Relaxed structures from a DFT study of HN(CH3)2 adsorbed on Ni/Si-terminated NiSi(111)

They can include metastable forms and reference structures, such as a clean host or a free molecule. Learned potentials proposed many of the starting structures, and made any amorphous part.

A slab (C2H7NNi42Si48), relaxed in rev-vdW-DF2 with the first 51 atoms held:
100
Lattice="12.2077 0 0 -3.6401 9.4845 0 0 0 25" pbc="T T F"
Si 10.925 0.632 6
Si 5.643 3.794 6
Si 0.36 6.955 6
Ni 10.224 2.833 6.214
Ni 4.942 5.995 6.214
Ni -0.341 9.156 6.214
Si 5.426 0.475 6.349
Si 0.144 3.637 6.349
Si 7.069 6.798 6.349
Si 1.746 1.488 6.425
Si 8.671 4.65 6.425
Si 3.389 7.811 6.425
Ni 3.874 2.291 6.56
Ni -1.409 5.453 6.56
Ni 5.516 8.614 6.56
Si 8.455 1.331 6.774
Si 3.172 4.492 6.774
Si -2.11 7.654 6.774
Ni 6.365 2.25 7.511
Ni 1.083 5.412 7.511
Ni 8.008 8.573 7.511
Ni -0.119 1.743 7.78
Ni 6.806 4.905 7.78
Ni 1.523 8.066 7.78
Si 9.998 2.662 8.517
Si 4.716 5.824 8.517
Si -0.567 8.985 8.517
Ni 2.372 1.702 8.731
Ni 9.297 4.863 8.731
Ni 4.015 8.025 8.731
Si 6.102 0.357 8.942
Si 4.499 2.505 8.866
Si 0.82 3.518 8.942
Si -0.783 5.667 8.866
Si 7.745 6.68 8.942
Si 6.142 8.828 8.866
Ni 8.229 1.16 9.077
Ni 2.947 4.321 9.077
Ni -2.336 7.483 9.077
Si 0.603 0.2 9.291
Si 7.528 3.361 9.291
Si 2.246 6.522 9.291
Ni 10.721 1.119 10.028
Ni 5.438 4.28 10.028
Ni 0.156 7.441 10.028
Ni 4.236 0.612 10.296
Ni -1.046 3.773 10.296
Ni 5.879 6.934 10.296
Si 2.147 1.531 11.033
Si 9.072 4.692 11.033
Si 3.789 7.854 11.033
Ni 6.726 0.553 11.219
Ni 1.444 3.717 11.225
Ni 8.348 6.893 11.269
Si 8.857 1.351 11.407
Si 3.582 4.505 11.429
Si -1.709 7.663 11.415
Si 5.167 2.364 11.488
Si -0.111 5.526 11.493
Si 6.808 8.711 11.459
Ni 0.379 0.008 11.585
Ni 7.302 3.168 11.58
Ni 2.027 6.329 11.581
Si -0.312 2.23 11.793
Si 6.612 5.377 11.753
Si 1.322 8.546 11.796
Ni 9.778 3.137 12.534
Ni -0.793 9.458 12.536
Ni 4.469 6.294 12.589
Ni 4.929 8.948 12.845
Ni 3.286 2.611 12.866
Ni -1.997 5.771 12.863
Si 6.544 0.284 13.6
Si 1.274 3.465 13.629
Ni 5.732 2.507 13.712
Ni 0.426 5.684 13.725
Si 8.186 6.575 13.661
Ni 7.379 8.831 13.693
Si 0.947 0.038 13.938
Si 7.874 3.179 13.936
Ni 6.429 4.987 13.924
Si 9.524 1.239 14.005
Ni -0.48 1.856 13.985
Si 4.221 4.378 14.041
Si 2.552 6.365 13.952
Si -1.066 7.566 14.027
Ni 1.135 8.188 13.993
Si 5.839 7.251 14.174
Si 4.193 0.906 14.252
Si -1.091 4.058 14.254
H 3.747 8.593 16.046
H 4.652 6.404 16.09
N 5.332 7.187 16.092
H 6.899 5.847 16.581
C 4.652 8.396 16.634
H 5.338 9.25 16.554
H 7.252 7.577 16.883
C 6.484 6.793 16.951
H 4.387 8.225 17.688
H 6.146 6.683 17.991

A slab (C2H7NNi42Si48), relaxed in rev-vdW-DF2 with the first 51 atoms held:
100
Lattice="12.2077 0 0 -3.6401 9.4845 0 0 0 25" pbc="T T F"
Si 10.925 0.632 6
Si 5.643 3.794 6
Si 0.36 6.955 6
Ni 10.224 2.833 6.214
Ni 4.942 5.995 6.214
Ni -0.341 9.156 6.214
Si 5.426 0.475 6.349
Si 0.144 3.637 6.349
Si 7.069 6.798 6.349
Si 1.746 1.488 6.425
Si 8.671 4.65 6.425
Si 3.389 7.811 6.425
Ni 3.874 2.291 6.56
Ni -1.409 5.453 6.56
Ni 5.516 8.614 6.56
Si 8.455 1.331 6.774
Si 3.172 4.492 6.774
Si -2.11 7.654 6.774
Ni 6.365 2.25 7.511
Ni 1.083 5.412 7.511
Ni 8.008 8.573 7.511
Ni -0.119 1.743 7.78
Ni 6.806 4.905 7.78
Ni 1.523 8.066 7.78
Si 9.998 2.662 8.517
Si 4.716 5.824 8.517
Si -0.567 8.985 8.517
Ni 2.372 1.702 8.731
Ni 9.297 4.863 8.731
Ni 4.015 8.025 8.731
Si 6.102 0.357 8.942
Si 4.499 2.505 8.866
Si 0.82 3.518 8.942
Si -0.783 5.667 8.866
Si 7.745 6.68 8.942
Si 6.142 8.828 8.866
Ni 8.229 1.16 9.077
Ni 2.947 4.321 9.077
Ni -2.336 7.483 9.077
Si 0.603 0.2 9.291
Si 7.528 3.361 9.291
Si 2.246 6.522 9.291
Ni 10.721 1.119 10.028
Ni 5.438 4.28 10.028
Ni 0.156 7.441 10.028
Ni 4.236 0.612 10.296
Ni -1.046 3.773 10.296
Ni 5.879 6.934 10.296
Si 2.147 1.531 11.033
Si 9.072 4.692 11.033
Si 3.789 7.854 11.033
Ni 6.726 0.553 11.219
Ni 1.444 3.717 11.225
Ni 8.348 6.893 11.268
Si 8.857 1.351 11.407
Si 3.582 4.505 11.429
Si -1.709 7.663 11.415
Si 5.167 2.364 11.488
Si -0.11 5.526 11.493
Si 6.808 8.711 11.458
Ni 0.379 0.008 11.585
Ni 7.302 3.168 11.58
Ni 2.027 6.329 11.582
Si -0.312 2.23 11.793
Si 6.612 5.377 11.753
Si 1.323 8.546 11.796
Ni 9.778 3.137 12.534
Ni -0.793 9.458 12.536
Ni 4.469 6.294 12.589
Ni 4.929 8.948 12.845
Ni 3.286 2.611 12.866
Ni -1.996 5.771 12.862
Si 6.544 0.285 13.6
Si 1.274 3.465 13.629
Ni 5.732 2.507 13.712
Ni 0.426 5.685 13.725
Si 8.186 6.575 13.66
Ni 7.38 8.831 13.693
Si 0.947 0.039 13.938
Si 7.874 3.179 13.936
Ni 6.429 4.987 13.924
Si 9.524 1.239 14.005
Ni -0.48 1.856 13.985
Si 4.221 4.379 14.041
Si 2.552 6.365 13.952
Si -1.066 7.566 14.027
Ni 1.135 8.188 13.993
Si 5.84 7.251 14.173
Si 4.193 0.906 14.252
Si -1.091 4.059 14.254
H 3.736 8.57 16.046
H 4.673 6.395 16.097
N 5.341 7.188 16.093
H 5.318 9.252 16.547
H 6.93 5.873 16.582
C 4.645 8.388 16.632
C 6.503 6.815 16.949
H 7.258 7.609 16.874
H 4.385 8.217 17.687
H 6.171 6.705 17.991

A slab (C2H7NNi42Si48), relaxed in rev-vdW-DF2 with the first 51 atoms held:
100
Lattice="12.2077 0 0 -3.6401 9.4845 0 0 0 25" pbc="T T F"
Si 10.925 0.632 6
Si 5.643 3.794 6
Si 0.36 6.955 6
Ni 10.224 2.833 6.214
Ni 4.942 5.995 6.214
Ni -0.341 9.156 6.214
Si 5.426 0.475 6.349
Si 0.144 3.637 6.349
Si 7.069 6.798 6.349
Si 1.746 1.488 6.425
Si 8.671 4.65 6.425
Si 3.389 7.811 6.425
Ni 3.874 2.291 6.56
Ni -1.409 5.453 6.56
Ni 5.516 8.614 6.56
Si 8.455 1.331 6.774
Si 3.172 4.492 6.774
Si -2.11 7.654 6.774
Ni 6.365 2.25 7.511
Ni 1.083 5.412 7.511
Ni 8.008 8.573 7.511
Ni -0.119 1.743 7.78
Ni 6.806 4.905 7.78
Ni 1.523 8.066 7.78
Si 9.998 2.662 8.517
Si 4.716 5.824 8.517
Si -0.567 8.985 8.517
Ni 2.372 1.702 8.731
Ni 9.297 4.863 8.731
Ni 4.015 8.025 8.731
Si 6.102 0.357 8.942
Si 4.499 2.505 8.866
Si 0.82 3.518 8.942
Si -0.783 5.667 8.866
Si 7.745 6.68 8.942
Si 6.142 8.828 8.866
Ni 8.229 1.16 9.077
Ni 2.947 4.321 9.077
Ni -2.336 7.483 9.077
Si 0.603 0.2 9.291
Si 7.528 3.361 9.291
Si 2.246 6.522 9.291
Ni 10.721 1.119 10.028
Ni 5.438 4.28 10.028
Ni 0.156 7.441 10.028
Ni 4.236 0.612 10.296
Ni -1.046 3.773 10.296
Ni 5.879 6.934 10.296
Si 2.147 1.531 11.033
Si 9.072 4.692 11.033
Si 3.789 7.854 11.033
Ni 6.727 0.556 11.225
Ni 8.369 6.876 11.219
Ni 1.423 3.731 11.268
Si 8.865 1.343 11.429
Si 3.574 4.502 11.415
Si -1.708 7.674 11.408
Si 5.172 2.365 11.493
Si -0.117 5.549 11.458
Si 6.809 8.687 11.488
Ni 0.377 0.006 11.58
Ni 7.31 3.168 11.582
Ni 2.022 6.33 11.584
Si -0.313 2.216 11.753
Si 6.605 5.384 11.796
Si 1.33 8.553 11.793
Ni 4.49 6.296 12.536
Ni -0.787 9.459 12.534
Ni 9.752 3.133 12.59
Ni -1.995 5.786 12.845
Ni 3.287 2.61 12.862
Ni 4.929 8.934 12.866
Si 6.557 0.303 13.629
Si 8.187 6.607 13.601
Ni 5.709 2.522 13.725
Si 1.262 3.413 13.66
Ni 0.455 5.669 13.693
Ni 7.375 8.829 13.712
Si 0.949 0.016 13.936
Ni -0.495 1.824 13.924
Si 2.59 6.361 13.937
Si 9.504 1.217 14.041
Si 7.835 3.203 13.952
Si 4.217 4.404 14.027
Ni 6.418 5.026 13.992
Si -1.041 7.561 14.006
Ni 1.162 8.178 13.985
Si -1.085 4.089 14.173
Si 4.192 0.896 14.254
Si 5.836 7.228 14.252
H 9.004 5.385 16.046
H 9.968 3.222 16.099
N 10.627 4.024 16.093
H -1.63 6.089 16.541
H 0.025 2.729 16.583
C 9.917 5.217 16.631
C -0.414 3.666 16.949
H 0.332 4.47 16.873
H 9.662 5.046 17.687
H -0.744 3.553 17.992

A slab (C2H7NNi42Si48), relaxed in rev-vdW-DF2 with the first 51 atoms held:
100
Lattice="12.2077 0 0 -3.6401 9.4845 0 0 0 25" pbc="T T F"
Si 10.925 0.632 6
Si 5.643 3.794 6
Si 0.36 6.955 6
Ni 10.224 2.833 6.214
Ni 4.942 5.995 6.214
Ni -0.341 9.156 6.214
Si 5.426 0.475 6.349
Si 0.144 3.637 6.349
Si 7.069 6.798 6.349
Si 1.746 1.488 6.425
Si 8.671 4.65 6.425
Si 3.389 7.811 6.425
Ni 3.874 2.291 6.56
Ni -1.409 5.453 6.56
Ni 5.516 8.614 6.56
Si 8.455 1.331 6.774
Si 3.172 4.492 6.774
Si -2.11 7.654 6.774
Ni 6.365 2.25 7.511
Ni 1.083 5.412 7.511
Ni 8.008 8.573 7.511
Ni -0.119 1.743 7.78
Ni 6.806 4.905 7.78
Ni 1.523 8.066 7.78
Si 9.998 2.662 8.517
Si 4.716 5.824 8.517
Si -0.567 8.985 8.517
Ni 2.372 1.702 8.731
Ni 9.297 4.863 8.731
Ni 4.015 8.025 8.731
Si 6.102 0.357 8.942
Si 4.499 2.505 8.866
Si 0.82 3.518 8.942
Si -0.783 5.667 8.866
Si 7.745 6.68 8.942
Si 6.142 8.828 8.866
Ni 8.229 1.16 9.077
Ni 2.947 4.321 9.077
Ni -2.336 7.483 9.077
Si 0.603 0.2 9.291
Si 7.528 3.361 9.291
Si 2.246 6.522 9.291
Ni 10.721 1.119 10.028
Ni 5.438 4.28 10.028
Ni 0.156 7.441 10.028
Ni 4.236 0.612 10.296
Ni -1.046 3.773 10.296
Ni 5.879 6.934 10.296
Si 2.147 1.531 11.033
Si 9.072 4.692 11.033
Si 3.789 7.854 11.033
Ni 6.729 0.556 11.229
Ni 8.369 6.876 11.228
Ni 1.419 3.729 11.273
Si 8.871 1.351 11.432
Si 3.572 4.498 11.415
Si -0.119 5.55 11.44
Si -1.707 7.674 11.414
Si 5.167 2.363 11.493
Si 6.809 8.688 11.487
Ni 0.377 0.003 11.573
Ni 7.304 3.164 11.57
Ni 2.029 6.332 11.572
Si -0.323 2.211 11.776
Si 6.611 5.385 11.795
Si 1.327 8.551 11.793
Ni 4.496 6.294 12.529
Ni -0.796 9.46 12.547
Ni 9.749 3.146 12.607
Ni -1.992 5.786 12.847
Ni 3.281 2.609 12.864
Ni 4.928 8.934 12.862
Si 6.551 0.3 13.63
Ni 0.481 5.676 13.636
Si 8.197 6.603 13.627
Ni 5.691 2.52 13.728
Si 1.257 3.407 13.66
Ni 7.377 8.839 13.712
Si 0.94 0.063 13.93
Si 7.812 3.181 13.914
Si 2.603 6.371 13.925
Si 9.493 1.222 14.044
Ni -0.52 1.858 13.971
Si 4.213 4.407 14.028
Ni 6.417 5.025 13.99
Si -1.045 7.559 14.019
Ni 1.161 8.176 13.987
Si -1.064 4.109 14.195
Si 5.842 7.229 14.241
Si 4.183 0.892 14.265
N -1.324 4.549 16.123
H -1.33 5.582 16.071
H 8.765 4.534 16.192
H 0.759 4.572 16.51
H 9.559 3.007 16.697
C 9.609 4.104 16.747
H -0.079 3.044 16.926
C -0.151 4.139 16.945
H 9.574 4.432 17.796
H -0.284 4.494 17.978

A slab (C2H7NNi42Si48), relaxed in rev-vdW-DF2 with the first 51 atoms held:
100
Lattice="12.2077 0 0 -3.6401 9.4845 0 0 0 25" pbc="T T F"
Si 10.925 0.632 6
Si 5.643 3.794 6
Si 0.36 6.955 6
Ni 10.224 2.833 6.214
Ni 4.942 5.995 6.214
Ni -0.341 9.156 6.214
Si 5.426 0.475 6.349
Si 0.144 3.637 6.349
Si 7.069 6.798 6.349
Si 1.746 1.488 6.425
Si 8.671 4.65 6.425
Si 3.389 7.811 6.425
Ni 3.874 2.291 6.56
Ni -1.409 5.453 6.56
Ni 5.516 8.614 6.56
Si 8.455 1.331 6.774
Si 3.172 4.492 6.774
Si -2.11 7.654 6.774
Ni 6.365 2.25 7.511
Ni 1.083 5.412 7.511
Ni 8.008 8.573 7.511
Ni -0.119 1.743 7.78
Ni 6.806 4.905 7.78
Ni 1.523 8.066 7.78
Si 9.998 2.662 8.517
Si 4.716 5.824 8.517
Si -0.567 8.985 8.517
Ni 2.372 1.702 8.731
Ni 9.297 4.863 8.731
Ni 4.015 8.025 8.731
Si 6.102 0.357 8.942
Si 4.499 2.505 8.866
Si 0.82 3.518 8.942
Si -0.783 5.667 8.866
Si 7.745 6.68 8.942
Si 6.142 8.828 8.866
Ni 8.229 1.16 9.077
Ni 2.947 4.321 9.077
Ni -2.336 7.483 9.077
Si 0.603 0.2 9.291
Si 7.528 3.361 9.291
Si 2.246 6.522 9.291
Ni 10.721 1.119 10.028
Ni 5.438 4.28 10.028
Ni 0.156 7.441 10.028
Ni 4.236 0.612 10.296
Ni -1.046 3.773 10.296
Ni 5.879 6.934 10.296
Si 2.147 1.531 11.033
Si 9.072 4.692 11.033
Si 3.789 7.854 11.033
Ni 6.729 0.556 11.229
Ni 8.369 6.877 11.227
Ni 1.419 3.729 11.273
Si 8.871 1.351 11.432
Si 3.572 4.498 11.415
Si -0.119 5.55 11.44
Si -1.707 7.674 11.414
Si 5.167 2.363 11.494
Si 6.809 8.688 11.488
Ni 0.377 0.003 11.573
Ni 7.304 3.164 11.57
Ni 2.029 6.332 11.572
Si -0.324 2.211 11.776
Si 6.611 5.385 11.795
Si 1.327 8.551 11.793
Ni 4.496 6.294 12.529
Ni -0.797 9.46 12.547
Ni 9.749 3.146 12.608
Ni -1.992 5.787 12.846
Ni 3.281 2.609 12.864
Ni 4.928 8.934 12.863
Si 6.551 0.301 13.629
Ni 0.481 5.677 13.636
Si 8.197 6.605 13.625
Ni 5.691 2.52 13.729
Si 1.257 3.408 13.661
Ni 7.376 8.841 13.712
Si 0.939 0.064 13.93
Si 7.811 3.181 13.915
Si 2.603 6.372 13.925
Si 9.492 1.223 14.045
Ni -0.521 1.859 13.972
Si 4.213 4.407 14.028
Ni 6.417 5.025 13.99
Si -1.045 7.56 14.019
Ni 1.161 8.177 13.987
Si -1.065 4.111 14.195
Si 5.842 7.229 14.241
Si 4.183 0.893 14.265
N -1.324 4.561 16.122
H -1.307 5.593 16.064
H 8.765 4.591 16.175
H 0.758 4.533 16.516
H 9.522 3.053 16.702
C 9.596 4.148 16.74
H -0.121 3.033 16.945
C -0.165 4.13 16.951
H 9.56 4.489 17.785
H -0.292 4.5 17.979
